Relaxed surfaces of Zr3N (R-3c)

Miller indices refer to the conventional cell with roughly a = 5.7 Å, c = 15.7 Å. A slab's termination, or an adsorbate's site, needn't be the most stable one. Unless it was free, the lattice is the bulk crystal's, which may come from another functional.

A (0001) slab (4 N and 12 Zr atoms), relaxed in r2SCAN with the first 8 atoms held:
16
Lattice="5.672 0 0 -2.836 4.9121 0 0 0 24.1687" pbc="T T F"
Zr -0.915 1.712 6.32
Zr 1.811 3.263 6.32
Zr -0.896 4.849 6.32
N 0 3.275 7.599
Zr 0.858 1.637 8.87
Zr -1.847 3.35 8.87
Zr 0.989 4.836 8.87
N 0 0 10.179
Zr 1.836 0.085 11.533
Zr 4.68 1.548 11.533
Zr 1.991 3.279 11.533
N 2.836 1.637 12.789
Zr 0.975 1.699 14.131
Zr -1.852 3.218 14.131
Zr 0.877 4.907 14.131
N 0 3.275 14.993

A (0001) slab (4 N and 12 Zr atoms), relaxed in r2SCAN with the first 8 atoms held:
16
Lattice="5.672 0 0 -2.836 4.9121 0 0 0 24.1687" pbc="T T F"
N 0 3.275 6.701
Zr 0.975 1.696 7.559
Zr -1.854 3.22 7.559
Zr 0.88 4.908 7.559
N 2.836 1.637 8.87
Zr 1.847 0.076 10.179
Zr 4.683 1.562 10.179
Zr 1.978 3.275 10.179
N 0 0 11.511
Zr 0.862 1.626 12.845
Zr -1.859 3.352 12.845
Zr 0.996 4.846 12.845
N 0 3.275 14.101
Zr -0.917 1.715 15.386
Zr 1.809 3.26 15.386
Zr -0.892 4.849 15.386

A (0001) slab with H added as an adsorbate (1 H, 12 N and 36 Zr atoms), relaxed in r2SCAN with the first 24 atoms held:
49
Lattice="0 9.8241 0 -8.5079 4.9121 0 0 0 24.1687" pbc="T T F"
N -5.672 3.275 6.701
N 0 3.275 6.701
N -2.836 8.187 6.701
Zr -1.854 3.22 7.559
Zr -4.792 4.908 7.559
Zr -7.533 6.608 7.559
Zr -1.861 6.608 7.559
Zr -4.69 8.132 7.559
Zr -7.628 9.82 7.559
Zr -1.956 9.82 7.559
Zr -4.697 11.52 7.559
Zr -7.526 13.044 7.559
N -2.836 1.637 8.87
N -5.672 6.549 8.87
N 0 6.549 8.87
Zr -0.989 1.562 10.179
Zr -3.694 3.275 10.179
Zr -6.661 4.988 10.179
Zr -0.989 4.988 10.179
Zr -3.825 6.474 10.179
Zr -6.53 8.187 10.179
Zr -0.858 8.187 10.179
Zr -3.825 9.9 10.179
Zr -6.661 11.386 10.179
N -8.504 4.91 11.51
N -2.835 4.911 11.516
N -5.673 9.83 11.513
Zr -1.866 3.345 12.848
Zr -1.972 6.535 12.842
Zr -7.653 6.551 12.825
Zr -4.686 8.265 12.834
Zr -1.838 9.749 12.839
Zr -4.675 4.841 12.853
Zr -7.505 9.758 12.852
Zr -4.812 11.447 12.856
Zr -7.53 13.182 12.859
N -5.678 3.279 14.118
N -8.505 8.189 14.113
N -2.839 8.191 14.102
Zr -0.913 1.686 15.368
Zr -3.891 3.277 15.406
Zr -0.885 4.843 15.369
Zr -6.599 4.913 15.379
Zr -3.735 6.624 15.385
Zr -6.668 8.155 15.378
Zr -1.037 8.153 15.393
Zr -3.747 9.771 15.382
Zr -6.598 11.571 15.417
H -7.586 6.568 16.378

A (0001) slab with H added as an adsorbate (1 H, 12 N and 36 Zr atoms), relaxed in r2SCAN with the first 24 atoms held:
49
Lattice="0 9.8241 0 -8.5079 4.9121 0 0 0 24.1687" pbc="T T F"
N -5.672 3.275 6.701
N 0 3.275 6.701
N -2.836 8.187 6.701
Zr -1.854 3.22 7.559
Zr -4.792 4.908 7.559
Zr -7.533 6.608 7.559
Zr -1.861 6.608 7.559
Zr -4.69 8.132 7.559
Zr -7.628 9.82 7.559
Zr -1.956 9.82 7.559
Zr -4.697 11.52 7.559
Zr -7.526 13.044 7.559
N -2.836 1.637 8.87
N -5.672 6.549 8.87
N 0 6.549 8.87
Zr -0.989 1.562 10.179
Zr -3.694 3.275 10.179
Zr -6.661 4.988 10.179
Zr -0.989 4.988 10.179
Zr -3.825 6.474 10.179
Zr -6.53 8.187 10.179
Zr -0.858 8.187 10.179
Zr -3.825 9.9 10.179
Zr -6.661 11.386 10.179
N -2.838 4.914 11.513
N -5.669 9.825 11.513
N -0.001 9.821 11.513
Zr -1.857 3.35 12.832
Zr -7.646 6.541 12.832
Zr -1.971 6.538 12.847
Zr -4.696 8.262 12.847
Zr -7.514 9.756 12.832
Zr -1.841 9.76 12.847
Zr -4.67 4.843 12.858
Zr -4.815 11.447 12.858
Zr -7.531 13.182 12.858
N -5.672 3.274 14.09
N 0 3.274 14.093
N -2.836 8.186 14.105
Zr -0.903 1.706 15.376
Zr -3.878 3.241 15.41
Zr -6.54 4.845 15.411
Zr -0.907 4.84 15.376
Zr -3.753 6.625 15.383
Zr -6.699 8.19 15.376
Zr -1.025 8.173 15.383
Zr -3.73 9.762 15.382
Zr -6.598 11.561 15.411
H -5.672 3.274 16.606
